Relaxed surfaces of LaCuZn4 (P-6m2)

Miller indices refer to the conventional cell with roughly a = 5.4 Å, c = 4.2 Å. A slab's termination, or an adsorbate's site, needn't be the most stable one. Unless it was free, the lattice is the bulk crystal's, which may come from another functional.

A (10-10) slab (2 Cu, 2 La and 8 Zn atoms), relaxed in RPBE with the first 6 atoms held:
12
Lattice="4.3181 0 0 0 5.4566 0 0 0 23.5414" pbc="T T F"
Cu 0 2.728 6.907
Zn 2.159 1.415 7.403
Zn 2.159 4.041 7.403
Zn 0 0 7.685
Zn 2.159 0 9.746
La 0 2.728 9.72
Cu 0 0 11.278
Zn 2.159 1.324 12.063
Zn 2.159 4.133 12.063
Zn 0 2.728 12.871
La 0 0 14.31
Zn 2.159 2.728 14.45

A (10-10) slab with N added as an adsorbate (4 Cu, 4 La, 1 N and 16 Zn atoms), relaxed in RPBE with the first 12 atoms held:
25
Lattice="4.3181 5.4566 0 -4.3181 5.4566 0 0 0 23.5414" pbc="T T F"
Cu 0 2.728 6.907
Cu 0 8.185 6.907
Zn -2.159 4.041 7.403
Zn 2.159 4.041 7.403
Zn -2.159 6.872 7.403
Zn 2.159 6.872 7.403
Zn 0 0 7.685
Zn 0 5.457 7.685
La 0 2.728 9.72
Zn -2.159 5.457 9.746
Zn 2.159 5.457 9.746
La 0 8.185 9.72
Cu 0.002 5.449 11.452
Cu -0.002 10.906 11.452
Zn 2.159 6.897 11.895
Zn 2.159 4.146 12.031
Zn -2.159 6.829 11.983
Zn -2.159 4.168 12.166
Zn 0.01 2.86 12.906
Zn -0.01 8.317 12.906
Zn -2.159 8.135 14.389
Zn -2.159 2.799 14.522
La 0.197 5.61 14.59
La 4.121 5.61 14.59
N 2.159 6.382 15.197

A (10-10) slab with N added as an adsorbate (4 Cu, 4 La, 1 N and 16 Zn atoms), relaxed in RPBE with the first 12 atoms held:
25
Lattice="4.3181 5.4566 0 -4.3181 5.4566 0 0 0 23.5414" pbc="T T F"
Cu 0 2.728 6.907
Cu 0 8.185 6.907
Zn -2.159 4.041 7.403
Zn 2.159 4.041 7.403
Zn -2.159 6.872 7.403
Zn 2.159 6.872 7.403
Zn 0 0 7.685
Zn 0 5.457 7.685
La 0 2.728 9.72
Zn -2.159 5.457 9.746
Zn 2.159 5.457 9.746
La 0 8.185 9.72
Cu 0.01 5.457 11.519
Cu 4.308 5.457 11.519
Zn -2.159 4.089 11.968
Zn 2.159 4.084 11.995
Zn -2.159 6.824 11.968
Zn 2.159 6.829 11.995
Zn 0 2.728 12.942
Zn 0 8.185 12.942
Zn -2.159 2.796 14.439
Zn -2.159 8.117 14.439
La 0.202 5.457 14.726
La 4.116 5.457 14.726
N 2.159 5.457 15.53

A (10-10) slab (4 Cu, 4 La and 16 Zn atoms), relaxed in RPBE with the first 12 atoms held:
24
Lattice="4.3181 5.4566 0 -4.3181 5.4566 0 0 0 23.5414" pbc="T T F"
Cu 0 2.728 6.907
Cu 0 8.185 6.907
Zn -2.159 4.041 7.403
Zn 2.159 4.041 7.403
Zn -2.159 6.872 7.403
Zn 2.159 6.872 7.403
Zn 0 0 7.685
Zn 0 5.457 7.685
La 0 2.728 9.72
Zn -2.159 5.457 9.746
Zn 2.159 5.457 9.746
La 0 8.185 9.72
Cu 0 0.001 11.272
Cu 0 5.457 11.272
Zn -2.159 4.133 12.063
Zn 2.159 4.134 12.064
Zn -2.159 6.78 12.063
Zn 2.159 6.783 12.063
Zn 0 2.73 12.868
Zn 0 8.186 12.868
La 0.001 0.001 14.307
La -0.001 5.458 14.307
Zn -2.159 2.732 14.443
Zn -2.159 8.184 14.442
